Relaxed point defects in Cs2Cu2SnS4 (Fddd)

Each is one defect in a periodic cell, named by the atoms that it adds and removes. Nearby atoms may have rearranged, and its site needn't be the most stable one. Unless it was free, the lattice is the bulk crystal's, which may come from another functional.

One S vacancy (Cs12Cu12S23Sn6, charge +2), loosely relaxed in r2SCAN:
53
Lattice="-8.9365 7.24 0 -8.9365 -7.24 0 0 7.24 12.4662" pbc="T T T"
Cs -12.852 -1.766 1.385
Cs -6.666 -1.747 1.473
S -6.596 3.105 1.648
S -9.916 0.401 1.737
S -3.706 0.408 1.737
Cs -9.528 5.494 1.682
S -9.539 -3.888 1.848
Cu -8.24 1.739 1.78
S -12.447 3.371 1.813
Cu -2.167 1.891 1.874
S -15.711 0.621 1.968
Cu -14.092 2.015 2.001
Sn -5.193 1.76 3.099
Sn -11.149 1.876 3.203
Sn -17.133 2.005 3.343
S -6.502 0.288 4.511
Cu -8.123 1.689 4.518
Cs -10.058 -1.805 4.621
Cu -2.262 1.86 4.62
S -9.663 3.177 4.613
S -3.922 3.221 4.553
S -12.583 0.578 4.668
Cu -14.133 2.058 4.741
S -9.521 7.771 4.72
S -15.757 3.481 4.811
Cs -12.462 5.491 4.846
Cs -6.647 5.487 4.93
Cu -15.787 4.813 6.718
S -8.23 -0.727 7.314
Cs -5.299 1.854 7.547
Cs -11.095 1.925 7.639
Cs -8.123 8.779 7.743
S -14.086 3.867 7.824
S -1.993 3.756 7.953
S -8.084 4.107 8.027
S -11.432 6.823 8.004
Cu -3.542 5.246 8.142
Cu -9.755 5.471 8.108
S -5.131 6.7 8.051
Sn -0.728 5.469 8.992
Cu -15.916 6.099 9.027
Sn -12.837 5.334 9.284
Sn -6.655 5.426 9.457
S -14.521 6.548 10.577
S -11.414 4.122 10.823
Cu -3.523 5.355 10.822
Cu -9.748 5.485 10.752
S -1.751 6.571 10.83
S -5.239 4.065 10.878
S -8.059 6.823 10.851
Cs -5.046 8.916 11.14
Cs -11.492 8.86 11.199
Cs -8.176 1.99 11.346

One S vacancy (Cs12Cu12S23Sn6, charge -2), loosely relaxed in r2SCAN:
53
Lattice="-8.9365 7.24 0 -8.9365 -7.24 0 0 7.24 12.4662" pbc="T T T"
Cs -9.546 5.492 1.319
Cs -12.58 -1.9 1.356
Cs -6.788 -1.836 1.369
S -15.786 0.465 1.648
S -12.498 3.211 1.634
S -9.645 -3.984 1.736
S -9.795 0.43 1.656
Cu -14.116 1.803 1.667
S -6.529 3.194 1.709
S -3.858 0.33 1.783
Cu -8.163 1.818 1.766
Cu -2.257 1.762 1.884
Sn -11.169 1.814 3.092
Sn -17.145 1.855 3.127
Sn -5.228 1.757 3.17
Cu -14.176 1.833 4.424
S -12.553 0.43 4.513
S -9.82 3.22 4.53
S -15.749 3.297 4.534
S -6.62 0.371 4.579
Cu -8.229 1.782 4.584
S -3.881 3.141 4.63
S -9.515 7.64 4.575
Cu -2.269 1.716 4.662
Cs -12.77 5.329 4.928
Cs -6.683 5.455 4.867
Cs -9.807 -1.89 4.973
S -11.056 6.837 7.393
Cs -8.232 9.006 7.568
S -8.492 -0.183 7.745
Cs -5.088 1.739 7.677
Cs -11.237 1.991 7.75
Cu -9.553 5.403 7.731
Cu -15.846 5.614 7.667
S -7.934 3.987 7.925
S -5.195 6.829 7.934
S -1.952 4.012 8.105
Cu -3.552 5.435 8.105
S -14.442 4.101 8.257
Sn -6.623 5.453 9.325
Sn -0.317 5.371 9.5
Sn -12.832 5.852 9.504
Cu -15.646 5.146 10.07
Cu -9.714 5.511 10.48
S -11.336 4.13 10.688
Cu -3.607 5.414 10.746
S -8.036 6.87 10.691
S -5.292 4.079 10.824
S -1.97 6.791 10.813
Cs -8.202 1.807 11.046
Cs -11.285 8.979 10.979
Cs -4.979 9.062 11.101
S -14.644 6.484 11.458

One S vacancy (Cs12Cu12S23Sn6, charge +1, atomic moments summing to 0.7 μB), relaxed in r2SCAN:
53
Lattice="-8.9365 7.24 0 -8.9365 -7.24 0 0 7.24 12.4662" pbc="T T T"
Cs -12.808 -1.742 1.37
Cs -6.683 -1.705 1.476
S -6.599 3.148 1.567
Cs -9.627 5.553 1.575
S -9.916 0.442 1.709
S -3.71 0.466 1.707
Cu -8.242 1.783 1.716
S -12.499 3.364 1.805
S -9.507 -3.858 1.884
Cu -2.155 1.935 1.87
S -15.744 0.591 1.969
Cu -14.119 1.978 1.993
Sn -5.206 1.824 3.051
Sn -11.161 1.896 3.185
Sn -17.113 2.009 3.373
S -6.515 0.379 4.479
Cu -8.13 1.785 4.456
S -3.925 3.289 4.487
S -12.581 0.564 4.628
Cu -2.282 1.904 4.581
S -9.702 3.235 4.581
Cs -9.986 -1.778 4.723
S -9.569 7.778 4.692
Cu -14.145 2.028 4.768
Cs -12.521 5.492 4.847
S -15.772 3.436 4.907
Cs -6.691 5.492 4.939
Cu -15.696 4.761 6.952
S -8.216 -0.867 7.484
Cs -5.221 1.86 7.525
Cs -10.983 1.706 7.663
S -13.944 3.745 7.838
Cs -8.275 8.806 7.762
S -2.132 3.836 7.889
S -8.06 4.011 8.043
S -11.376 6.749 7.968
S -5.261 6.759 8.024
Cu -3.653 5.326 8.11
Cu -9.722 5.375 8.068
Cu -15.822 6.241 9.163
Sn -0.543 5.094 9.279
Sn -12.778 5.283 9.285
Sn -6.691 5.422 9.452
S -14.324 6.612 10.624
S -1.828 6.623 10.697
S -11.362 4.064 10.832
Cu -3.575 5.379 10.752
Cu -9.743 5.473 10.76
S -8.087 6.84 10.842
S -5.292 4.093 10.911
Cs -11.497 8.926 11.13
Cs -5.012 8.889 11.068
Cs -8.233 1.96 11.331

One S vacancy (Cs12Cu12S23Sn6, charge -1, atomic moments summing to 0.7 μB), loosely relaxed in r2SCAN:
53
Lattice="-8.9365 7.24 0 -8.9365 -7.24 0 0 7.24 12.4662" pbc="T T T"
Cs -12.715 -1.759 1.389
Cs -6.748 -1.8 1.398
Cs -9.665 5.501 1.425
S -9.539 -4.034 1.647
S -15.71 0.442 1.727
S -9.844 0.439 1.709
S -3.819 0.371 1.74
Cu -2.221 1.808 1.718
S -6.561 3.188 1.652
Cu -8.199 1.814 1.789
Cu -14.116 1.872 1.807
S -12.508 3.292 1.764
Sn -17.119 1.846 3.114
Sn -5.226 1.78 3.111
Sn -11.157 1.853 3.166
S -6.587 0.36 4.518
Cu -2.251 1.753 4.468
Cu -14.19 1.893 4.548
S -9.544 7.617 4.494
S -12.564 0.493 4.588
Cu -8.21 1.764 4.591
S -9.774 3.234 4.593
S -3.874 3.162 4.565
S -15.834 3.27 4.598
Cs -9.895 -1.909 4.873
Cs -6.666 5.44 4.885
Cs -12.68 5.401 4.98
Cu -15.948 5.653 7.328
S -8.559 -0.122 7.583
Cs -8.266 8.931 7.588
Cs -5.279 1.727 7.69
Cs -11.28 1.895 7.747
S -14.61 4.078 7.926
S -5.187 6.763 7.932
S -8.053 4.105 7.975
S -11.341 6.861 7.961
S -1.903 3.997 8.142
Cu -3.545 5.376 8.112
Cu -9.701 5.488 8.065
Sn -12.672 5.253 9.402
Sn -0.283 5.446 9.415
Sn -6.624 5.461 9.377
Cu -15.618 5.238 9.763
S -7.971 6.941 10.749
S -5.289 4.065 10.837
Cu -3.58 5.383 10.752
Cu -9.577 5.502 10.802
S -14.208 6.641 10.774
S -1.942 6.767 10.809
Cs -8.143 1.765 11.024
Cs -11.404 8.946 11.024
S -11.108 4.051 11.089
Cs -4.93 8.958 11.071

One Cs vacancy (Cs11Cu12S24Sn6, charge -1), relaxed in r2SCAN:
53
Lattice="-8.9365 7.24 0 -8.9365 -7.24 0 0 7.24 12.4662" pbc="T T T"
Cs -6.615 -1.853 1.415
Cs -12.631 -1.805 1.381
Cs -9.718 5.48 1.415
S -15.726 0.408 1.642
S -3.884 0.467 1.603
S -12.443 3.171 1.623
S -9.535 -4.012 1.66
S -9.732 0.373 1.698
Cu -14.089 1.796 1.7
Cu -8.158 1.829 1.743
Cu -2.239 1.843 1.7
S -6.582 3.279 1.718
Sn -17.095 1.811 3.067
Sn -11.113 1.783 3.092
Sn -5.204 1.838 3.091
Cu -14.085 1.789 4.437
Cu -2.235 1.813 4.439
S -15.691 3.206 4.443
S -9.562 7.64 4.43
S -12.475 0.374 4.516
S -6.53 0.4 4.528
Cu -8.159 1.792 4.495
S -9.783 3.193 4.547
S -3.843 3.228 4.533
Cs -9.603 -1.933 4.949
Cs -12.63 5.425 4.854
Cs -6.727 5.535 4.934
Cs -11.232 1.796 7.641
Cs -5.205 1.829 7.639
S -14.074 4.051 7.909
S -11.314 6.835 7.92
S -8.353 -0.361 7.975
S -8.1 4.008 7.961
S -2.126 4.054 7.964
Cu -9.694 5.443 8.001
Cu -3.756 5.446 8.019
Cu -15.689 5.452 8.007
S -5.388 6.834 7.98
Sn -12.693 5.433 9.325
Sn -6.733 5.41 9.388
Sn -0.779 5.455 9.388
Cu -3.754 5.41 10.731
S -11.411 3.947 10.754
S -5.343 3.968 10.765
Cu -9.747 5.294 10.759
Cu -15.638 5.552 10.761
S -13.973 6.9 10.77
S -2.177 6.87 10.78
S -8.116 6.672 10.91
Cs -10.96 9.003 10.916
Cs -5.476 9.106 10.915
S -8.328 11.408 10.889
Cs -8.216 1.809 11.061

One Cu vacancy (Cs12Cu11S24Sn6, charge -1), relaxed in r2SCAN:
53
Lattice="-8.9365 7.24 0 -8.9365 -7.24 0 0 7.24 12.4662" pbc="T T T"
Cs -12.634 -1.806 1.385
Cs -6.858 -1.605 1.42
Cs -9.465 5.222 1.426
S -9.543 -4.035 1.681
S -9.856 0.284 1.745
S -15.723 0.431 1.659
S -3.844 0.405 1.716
S -12.48 3.224 1.725
Cu -14.113 1.839 1.755
Cu -2.215 1.792 1.768
S -6.456 3.358 1.761
Sn -11.105 1.738 3.096
Sn -17.096 1.81 3.089
Sn -5.209 1.886 3.098
S -6.536 0.409 4.51
Cu -2.153 1.725 4.517
Cu -8.159 1.791 4.491
Cu -14.163 1.876 4.512
S -9.773 3.189 4.522
S -15.792 3.269 4.516
S -9.459 7.575 4.504
S -12.558 0.465 4.603
S -3.76 3.131 4.626
Cs -12.63 5.431 4.732
Cs -9.746 -1.803 4.799
Cs -6.582 5.425 4.807
Cs -11.182 1.841 7.601
Cs -5.257 1.788 7.604
Cs -8.217 9.056 7.587
S -8.373 -0.401 7.92
S -14.059 4.041 7.868
S -8.076 4.042 7.901
S -2.16 4.021 7.927
Cu -15.683 5.44 7.95
Cu -9.704 5.441 7.946
S -11.326 6.842 7.891
Cu -3.754 5.453 7.981
S -5.357 6.874 7.951
Sn -12.694 5.429 9.301
Sn -6.724 5.442 9.339
Sn -0.791 5.419 9.34
S -11.339 4.006 10.717
Cu -15.662 5.411 10.688
Cu -9.725 5.416 10.687
Cu -3.757 5.418 10.748
S -14.052 6.827 10.734
S -8.127 6.849 10.717
S -8.327 11.224 10.696
S -5.401 4.044 10.802
S -2.113 6.793 10.821
Cs -8.222 1.805 11.082
Cs -11.145 8.987 11.195
Cs -5.293 9.104 11.204

One Sn vacancy (Cs12Cu12S24Sn5, charge -4), relaxed in r2SCAN:
53
Lattice="-8.9365 7.24 0 -8.9365 -7.24 0 0 7.24 12.4662" pbc="T T T"
Cs -12.629 -1.809 1.363
S -9.789 -3.79 1.454
S -15.482 0.186 1.455
Cs -6.727 -2.301 1.649
Cs -9.587 5.91 1.635
S -9.747 0.399 1.691
S -3.87 0.42 1.654
Cu -14.034 1.695 1.722
Cu -8.158 1.831 1.74
Cu -2.286 1.925 1.718
S -12.454 3.205 1.674
S -6.557 3.246 1.71
Sn -11.13 1.805 3.114
Sn -5.185 1.806 3.113
S -6.56 0.372 4.52
Cu -2.283 1.683 4.502
Cu -8.158 1.791 4.49
Cu -14.033 1.911 4.506
S -9.751 3.217 4.537
Cs -9.585 -2.297 4.592
S -12.452 0.402 4.553
S -3.866 3.19 4.57
Cs -6.727 5.912 4.578
S -15.478 3.422 4.77
S -9.787 7.399 4.772
Cs -12.629 5.422 4.865
Cs -8.205 9.059 7.255
Cs -11.186 1.842 7.566
Cs -5.25 1.785 7.57
S -8.078 4.097 7.843
S -8.368 -0.448 7.863
Cu -15.683 5.388 7.903
Cu -9.689 5.518 7.899
S -14.041 4.008 7.965
S -2.154 4.015 7.956
Cu -3.755 5.449 7.978
S -11.338 6.883 7.991
S -5.361 6.873 7.977
Sn -12.69 5.428 9.346
Sn -6.748 5.427 9.348
Sn -0.759 5.428 9.347
S -11.339 3.972 10.703
S -5.359 3.984 10.719
Cu -3.756 5.412 10.718
S -14.037 6.848 10.73
S -2.153 6.843 10.739
Cu -9.691 5.338 10.797
Cu -15.68 5.469 10.798
S -8.368 11.306 10.834
S -8.079 6.757 10.854
Cs -11.182 9.012 11.128
Cs -5.252 9.072 11.125
Cs -8.205 1.795 11.437

One Sn vacancy (Cs12Cu12S24Sn5, charge -3, atomic moments summing to 0.7 μB), relaxed in r2SCAN:
53
Lattice="-8.9365 7.24 0 -8.9365 -7.24 0 0 7.24 12.4662" pbc="T T T"
Cs -12.626 -1.813 1.398
S -9.765 -3.838 1.553
Cs -6.73 -2.179 1.593
S -15.494 0.24 1.555
Cs -9.592 5.789 1.587
S -9.747 0.396 1.69
S -3.869 0.41 1.668
Cu -8.158 1.827 1.733
S -12.446 3.22 1.687
S -6.559 3.244 1.708
Cu -14.075 1.762 1.802
Cu -2.249 1.88 1.793
Sn -11.116 1.804 3.114
Sn -5.195 1.806 3.114
Cu -2.243 1.735 4.435
Cu -14.074 1.85 4.434
S -12.446 0.39 4.542
S -6.561 0.372 4.521
Cu -8.158 1.791 4.495
S -9.751 3.217 4.538
Cs -9.59 -2.177 4.639
S -3.867 3.2 4.559
Cs -6.729 5.789 4.634
S -15.496 3.371 4.668
S -9.762 7.45 4.675
Cs -12.627 5.425 4.829
Cs -8.207 9.059 7.271
Cs -11.177 1.829 7.573
Cs -5.255 1.798 7.574
S -8.09 4.095 7.85
S -8.36 -0.441 7.871
S -14.039 4.014 7.946
S -2.149 4.021 7.946
Cu -15.67 5.403 7.91
Cu -9.701 5.512 7.905
Cu -3.755 5.449 7.981
S -11.348 6.877 7.964
S -5.367 6.868 7.966
Sn -12.688 5.427 9.346
Sn -6.746 5.426 9.346
Sn -0.759 5.428 9.347
S -11.349 3.977 10.73
S -5.364 3.988 10.727
Cu -3.755 5.41 10.713
S -2.148 6.837 10.748
Cu -9.702 5.342 10.791
Cu -15.669 5.455 10.789
S -14.036 6.842 10.75
S -8.089 6.758 10.845
S -8.36 11.3 10.826
Cs -11.174 9.025 11.12
Cs -5.257 9.058 11.12
Cs -8.208 1.795 11.421

One interstitial S atom (Cs12Cu12S25Sn6, charge -2), loosely relaxed in r2SCAN:
55
Lattice="-8.9365 7.24 0 -8.9365 -7.24 0 0 7.24 12.4662" pbc="T T T"
S -9.219 -6.107 0.638
Cs -9.497 5.265 1.446
Cs -12.683 -1.88 1.509
Cs -6.894 -1.924 1.488
Cu -2.216 1.695 1.542
S -12.38 3.329 1.646
S -3.987 0.429 1.698
Cu -13.907 1.853 1.708
S -6.631 3.21 1.733
S -9.857 0.407 1.756
Cu -8.23 1.793 1.786
S -15.239 0.285 2.245
S -10.155 -3.716 2.588
Sn -17.283 1.762 2.83
Sn -5.279 1.786 3.184
Sn -11.188 1.854 3.19
Cu -14.247 1.591 4.247
Cu -2.199 2.089 4.218
S -15.781 3.152 4.312
Cu -8.207 1.801 4.548
S -9.637 7.671 4.463
S -6.652 0.328 4.594
S -9.78 3.255 4.602
S -12.425 0.48 4.727
S -4.074 3.189 4.698
Cs -12.576 5.534 4.716
Cs -6.763 5.453 4.87
Cs -9.636 -1.602 4.994
Cs -8.198 9.111 7.304
Cs -5.154 1.732 7.555
Cs -11.14 1.831 7.671
S -13.956 3.995 7.839
S -8.298 -0.505 7.916
S -2.168 3.996 7.878
S -8.037 4.095 7.855
Cu -15.597 5.36 7.936
Cu -3.755 5.447 7.95
Cu -9.67 5.478 7.951
S -11.305 6.856 7.966
S -5.348 6.892 7.951
Sn -12.63 5.359 9.335
Sn -0.779 5.354 9.318
Sn -6.694 5.459 9.341
Cs -7.796 1.748 10.457
S -8.32 11.134 10.649
S -11.276 3.939 10.748
Cu -15.641 5.306 10.678
Cu -9.668 5.35 10.702
Cu -3.707 5.422 10.68
S -2.088 6.805 10.699
S -5.331 4.043 10.761
S -14.011 6.699 10.798
S -8.089 6.798 10.787
Cs -11.144 8.975 11.113
Cs -5.221 9.016 11.159

One interstitial S atom (Cs12Cu12S25Sn6, charge -1, atomic moments summing to 0.7 μB), loosely relaxed in r2SCAN:
55
Lattice="-8.9365 7.24 0 -8.9365 -7.24 0 0 7.24 12.4662" pbc="T T T"
S -9.223 -5.956 0.739
Cs -6.854 -1.914 1.442
Cs -12.723 -1.798 1.441
Cs -9.502 5.273 1.401
Cu -2.25 1.712 1.568
S -12.381 3.319 1.649
S -9.839 0.39 1.74
S -4.003 0.405 1.688
Cu -13.937 1.875 1.723
S -6.613 3.199 1.713
Cu -8.215 1.779 1.771
S -15.281 0.303 2.246
S -10.221 -3.788 2.562
Sn -17.233 1.729 2.97
Sn -11.161 1.847 3.168
Sn -5.269 1.81 3.18
Cu -14.261 1.598 4.254
Cu -2.192 2.073 4.282
S -15.788 3.177 4.347
Cu -8.186 1.795 4.525
S -9.646 7.663 4.532
S -6.618 0.333 4.555
S -9.758 3.25 4.573
S -12.433 0.483 4.684
S -4.051 3.208 4.69
Cs -12.6 5.47 4.749
Cs -6.768 5.427 4.892
Cs -9.639 -1.613 4.967
Cs -8.171 9.093 7.418
Cs -5.143 1.742 7.571
Cs -11.144 1.821 7.651
S -8.3 -0.511 7.878
S -13.963 3.978 7.856
S -2.159 3.997 7.864
S -8.044 4.074 7.87
Cu -15.597 5.356 7.931
Cu -3.751 5.441 7.948
S -11.309 6.84 7.948
S -5.347 6.878 7.941
Cu -9.68 5.456 7.953
Sn -12.629 5.358 9.332
Sn -0.767 5.352 9.3
Sn -6.695 5.451 9.341
Cs -7.815 1.731 10.444
Cu -15.63 5.312 10.665
Cu -9.672 5.359 10.703
Cu -3.697 5.424 10.677
S -2.066 6.802 10.702
S -8.314 11.147 10.657
S -11.281 3.948 10.767
S -5.326 4.045 10.768
S -14.014 6.722 10.774
S -8.091 6.807 10.774
Cs -11.145 8.98 11.088
Cs -5.247 9.021 11.099

One interstitial Cs atom (Cs13Cu12S24Sn6, charge +1), loosely relaxed in r2SCAN:
55
Lattice="-8.9365 7.24 0 -8.9365 -7.24 0 0 7.24 12.4662" pbc="T T T"
Cs -10.36 -5.777 0.15
Cs -9.617 5.081 1.196
Cs -6.672 -1.792 1.441
Cs -12.698 -1.722 1.413
S -12.657 3.156 1.553
S -9.796 0.493 1.65
S -6.553 3.286 1.746
S -16.166 0.687 1.767
Cu -14.374 1.876 1.786
Cu -8.164 1.87 1.803
S -3.732 0.614 2.14
S -9.763 -3.563 2.325
Sn -11.265 1.85 3.026
Cu -2.524 2.381 3.115
Sn -5.304 1.956 3.329
Sn -17.255 2.117 3.431
S -12.63 0.435 4.434
S -9.929 3.298 4.442
Cu -14.153 1.932 4.521
Cu -8.284 1.935 4.515
S -6.681 0.516 4.669
S -15.682 3.416 4.715
S -3.959 3.43 4.74
Cs -9.705 -1.425 4.836
Cs -12.596 5.554 4.814
Cs -6.877 5.603 4.76
S -9.698 8.027 4.89
Cu -2.074 2.453 5.598
Cs -11.095 1.664 7.504
Cs -5.123 1.68 7.578
S -2.023 3.697 7.568
Cu -3.633 5.14 7.699
Cs -7.868 8.865 7.683
S -8.147 -0.651 7.775
S -13.84 3.82 7.843
S -8.017 3.927 7.782
Cu -15.464 5.202 7.763
S -5.183 6.621 7.834
Cu -9.634 5.335 7.899
S -11.225 6.775 7.922
Sn -0.582 5.063 9.033
Sn -6.617 5.273 9.237
Sn -12.568 5.29 9.254
S -2.002 6.491 10.342
Cs -7.591 1.513 10.444
Cu -3.654 5.164 10.428
Cu -15.584 5.141 10.545
Cu -9.555 5.263 10.622
S -8.256 10.962 10.593
S -5.294 3.843 10.68
S -11.206 3.904 10.681
S -13.987 6.566 10.737
S -7.946 6.673 10.697
Cs -11.141 8.859 11.002
Cs -5.249 8.946 11.175

One interstitial Cu atom (Cs12Cu13S24Sn6, charge +1), relaxed in r2SCAN:
55
Lattice="-8.9365 7.24 0 -8.9365 -7.24 0 0 7.24 12.4662" pbc="T T T"
Cu -10.204 -1.866 0.586
Cs -6.452 -1.857 1.357
Cs -9.73 5.443 1.36
Cs -13.331 -1.768 1.603
S -15.934 0.567 1.619
Cu -8.249 1.48 1.639
Cu -14.2 1.825 1.63
S -6.72 2.972 1.614
S -12.476 3.091 1.603
S -9.61 -3.832 1.685
S -9.865 0.059 1.697
S -3.746 0.423 1.686
Cu -2.239 1.945 1.72
Sn -11.25 1.617 3.052
Sn -5.24 1.724 3.083
Sn -17.153 1.968 3.144
Cu -8.171 1.595 4.373
Cu -14.185 1.797 4.397
S -9.805 2.976 4.422
S -6.516 0.24 4.494
S -12.661 0.292 4.484
Cu -2.315 1.916 4.457
S -3.996 3.248 4.491
S -15.688 3.324 4.5
S -9.586 7.818 4.562
Cs -9.706 -1.851 4.875
Cs -6.937 5.346 4.901
Cs -12.539 5.414 4.981
Cs -11.186 1.67 7.516
Cs -5.273 1.817 7.604
Cs -8.086 9.129 7.643
S -5.318 6.761 7.794
S -8.233 -0.481 7.89
S -2.066 3.975 7.917
Cu -3.698 5.361 7.895
S -8.168 4.052 8.043
Cu -15.524 5.391 8.087
Cu -9.726 5.505 8.09
S -11.289 6.957 8.111
S -13.844 4.044 8.176
Sn -0.712 5.414 9.319
Sn -6.64 5.453 9.33
Sn -12.642 5.591 9.586
Cu -3.688 5.423 10.639
S -5.297 4.004 10.714
Cu -9.542 5.643 10.723
S -2.095 6.859 10.684
Cu -15.669 5.507 10.773
S -7.867 6.979 10.753
S -8.301 11.285 10.79
S -14.107 6.976 10.898
Cs -8.284 1.883 11.018
Cs -11.099 9.095 11.062
Cs -5.07 9.074 11.073
S -11.218 4.37 11.224

One interstitial Sn atom (Cs12Cu12S24Sn7, charge +2), loosely relaxed in r2SCAN:
55
Lattice="-8.9365 7.24 0 -8.9365 -7.24 0 0 7.24 12.4662" pbc="T T T"
Cs -9.657 5.464 1.426
Cs -6.401 -1.781 1.539
S -9.564 -3.783 1.699
S -15.797 0.583 1.683
S -3.777 0.555 1.712
S -6.648 3.22 1.73
Cs -13.197 -1.629 1.834
Cu -14.133 1.935 1.775
Cu -2.239 2.044 1.759
S -12.465 3.275 1.751
S -9.852 0.406 1.857
Cu -8.231 1.797 1.856
Sn -17.092 1.947 3.16
Sn -5.22 1.87 3.15
Sn -11.201 1.869 3.253
S -6.551 0.419 4.549
Cu -14.201 1.924 4.539
Cu -2.251 1.954 4.496
S -9.571 7.795 4.515
S -12.632 0.474 4.622
Cu -8.169 1.831 4.559
S -3.906 3.31 4.588
S -15.774 3.379 4.558
S -9.795 3.227 4.677
Cs -12.621 5.506 4.798
Cs -9.702 -1.702 4.925
Cs -6.806 5.451 4.936
Cs -11.209 1.63 7.594
Cs -5.19 1.775 7.6
Cu -9.675 5.46 7.59
Cs -8.24 9.188 7.609
S -14.022 3.998 7.814
S -2.184 4.107 7.941
S -11.267 6.847 7.875
S -8.292 -0.408 7.997
S -8.151 3.98 8.002
Cu -15.621 5.418 7.98
Cu -3.819 5.497 8.041
S -5.481 6.867 8.039
Sn -12.621 5.343 9.215
Sn -6.628 5.296 9.413
Sn -0.768 5.436 9.387
Cu -9.372 4.747 9.937
S -11.248 3.677 10.448
Cu -15.539 5.319 10.704
S -5.325 3.894 10.832
Cu -3.74 5.346 10.771
S -2.161 6.794 10.827
S -8.312 11.26 10.771
S -13.821 6.608 10.867
S -8.235 6.425 10.97
Cs -8.07 1.547 11.058
Cs -5.302 9.036 11.128
Cs -11.184 9.126 11.11
Sn -10.246 5.328 12.377

One interstitial Sn atom (Cs12Cu12S24Sn7, charge +1, atomic moments summing to 0.7 μB), loosely relaxed in r2SCAN:
55
Lattice="-8.9365 7.24 0 -8.9365 -7.24 0 0 7.24 12.4662" pbc="T T T"
S -9.501 -3.452 1.346
Cs -6.439 -1.758 1.476
Cs -9.691 5.349 1.498
S -6.43 3.169 1.748
Cs -13.057 -1.597 1.847
S -9.789 0.521 1.795
S -3.443 0.607 1.785
Cu -8.099 1.833 1.848
S -12.641 3.2 1.794
S -15.924 0.423 1.891
Cu -1.867 2.147 1.943
Cu -14.322 1.86 1.955
Sn -4.992 1.828 3.17
Sn -11.203 1.869 3.218
Sn -17.479 1.655 3.361
S -6.457 0.446 4.519
Cu -8.099 1.842 4.483
S -12.573 0.476 4.647
Cu -14.285 1.78 4.604
S -15.97 3.102 4.65
S -9.755 3.218 4.6
S -3.588 3.156 4.623
Cs -9.616 -1.739 4.841
Cu -2.085 1.591 4.762
Cs -12.761 5.344 4.872
Cs -6.577 5.414 4.864
S -9.588 7.224 5.085
Cu -9.637 5.976 7.039
Cs -11.098 1.677 7.54
Cs -5.294 1.857 7.602
S -8.252 4.319 7.712
Cs -8.224 9.158 7.797
S -14.099 3.933 7.869
S -2.164 4.112 7.932
Cu -15.674 5.375 8.049
Cu -3.762 5.541 8.006
S -11.441 6.907 7.974
S -5.373 6.962 7.972
S -8.298 -0.401 8.084
Sn -12.731 5.343 9.245
Sn -6.716 5.441 9.248
Sn -0.788 5.416 9.434
Cu -9.523 5.083 9.537
S -11.168 3.747 10.303
S -5.476 3.971 10.678
Cu -3.825 5.352 10.7
S -8.283 6.641 10.734
Cu -15.642 5.254 10.821
S -8.403 11.192 10.846
S -2.197 6.741 10.881
S -13.929 6.527 10.965
Cs -11.35 9.131 11.115
Cs -8.145 1.617 11.242
Cs -5.14 9.022 11.153
Sn -10.316 5.479 12.135

S in place of one Cs atom (Cs11Cu12S25Sn6, charge -1), loosely relaxed in r2SCAN:
54
Lattice="-8.9365 7.24 0 -8.9365 -7.24 0 0 7.24 12.4662" pbc="T T T"
Cs -9.744 5.403 1.339
Cs -12.717 -1.786 1.355
Cs -6.66 -1.758 1.424
S -3.843 0.514 1.569
S -9.474 -3.987 1.682
S -15.733 0.379 1.706
S -9.873 0.504 1.665
Cu -2.202 1.896 1.685
S -6.604 3.268 1.748
Cu -8.235 1.883 1.762
Cu -14.192 1.85 1.88
S -12.616 3.29 1.956
Sn -17.184 1.726 3.085
Sn -5.189 1.829 3.084
Sn -11.176 1.804 3.219
S -9.608 7.552 4.433
S -6.528 0.361 4.48
Cu -8.154 1.762 4.506
Cu -2.215 1.796 4.483
S -3.837 3.198 4.544
S -12.506 0.317 4.594
Cu -14.125 1.712 4.608
S -15.753 3.103 4.669
S -9.78 3.153 4.655
Cs -9.748 -1.76 4.888
Cs -12.569 5.471 4.983
Cs -6.772 5.456 5.008
S -16.859 3.073 6.425
Cu -15.957 4.815 7.602
Cs -11.159 1.735 7.747
Cs -5.244 1.707 7.659
S -13.915 4.017 7.945
S -2.191 4.032 7.928
S -8.19 -0.532 7.989
S -8.068 3.949 8.049
Cu -3.796 5.437 8.03
S -11.216 6.847 7.977
S -5.414 6.835 8
Cu -9.632 5.419 8.076
Sn -0.764 5.392 9.32
Sn -12.613 5.422 9.359
Sn -6.715 5.405 9.439
Cu -15.659 5.508 10.479
S -13.998 6.871 10.717
S -5.325 3.987 10.847
Cu -3.732 5.42 10.752
S -2.116 6.835 10.751
Cs -10.966 9.01 10.839
S -8.319 11.335 10.814
S -11.357 3.962 10.865
Cu -9.701 5.31 10.858
S -8.089 6.712 10.939
Cs -5.467 9.135 10.871
Cs -8.164 1.746 11.059

S in place of one Cs atom (Cs11Cu12S25Sn6, charge -3), loosely relaxed in r2SCAN:
54
Lattice="-8.9365 7.24 0 -8.9365 -7.24 0 0 7.24 12.4662" pbc="T T T"
Cs -12.615 -1.818 1.255
Cs -6.575 -1.818 1.411
Cs -10.007 5.587 1.53
S -9.49 -4.017 1.584
S -15.726 0.34 1.581
S -9.699 0.375 1.64
S -3.912 0.554 1.569
Cu -14.09 1.732 1.62
Cu -2.238 1.897 1.633
S -12.431 3.09 1.584
Cu -8.163 1.862 1.739
S -6.607 3.333 1.784
Sn -17.043 1.805 2.979
Sn -11.098 1.716 3.073
Sn -5.225 1.876 3.105
S -15.577 3.188 4.296
Cu -14.022 1.719 4.351
Cu -2.219 1.826 4.367
S -9.507 7.701 4.405
S -12.454 0.261 4.457
S -6.518 0.4 4.529
Cu -8.168 1.771 4.509
S -3.832 3.23 4.53
S -9.825 3.133 4.577
Cs -12.603 5.441 4.823
Cs -6.748 5.519 4.97
Cs -9.484 -2.324 5.334
Cs -11.174 1.504 7.711
Cs -5.194 1.773 7.675
S -13.794 4.019 7.723
S -11.151 6.84 7.786
Cu -9.623 5.369 7.936
S -8.085 3.885 7.98
S -2.609 4.268 7.979
Cu -15.795 4.884 8.017
Cu -4.15 5.696 8.05
S -5.807 7.03 8.017
S -8.143 -0.471 8.076
S -8.399 10.413 8.265
Sn -12.528 5.395 9.185
Sn -0.575 5.131 9.324
Sn -6.813 5.367 9.442
Cu -3.77 5.257 10.628
S -13.659 6.981 10.628
S -11.436 3.81 10.696
S -2.145 6.648 10.704
Cs -10.692 9.056 10.653
Cs -5.931 9.369 10.679
S -5.452 3.916 10.83
Cu -9.79 5.157 10.807
Cu -15.426 5.793 10.827
Cs -8.313 1.591 11.013
S -8.204 6.557 11.026
S -8.194 11.94 11.451
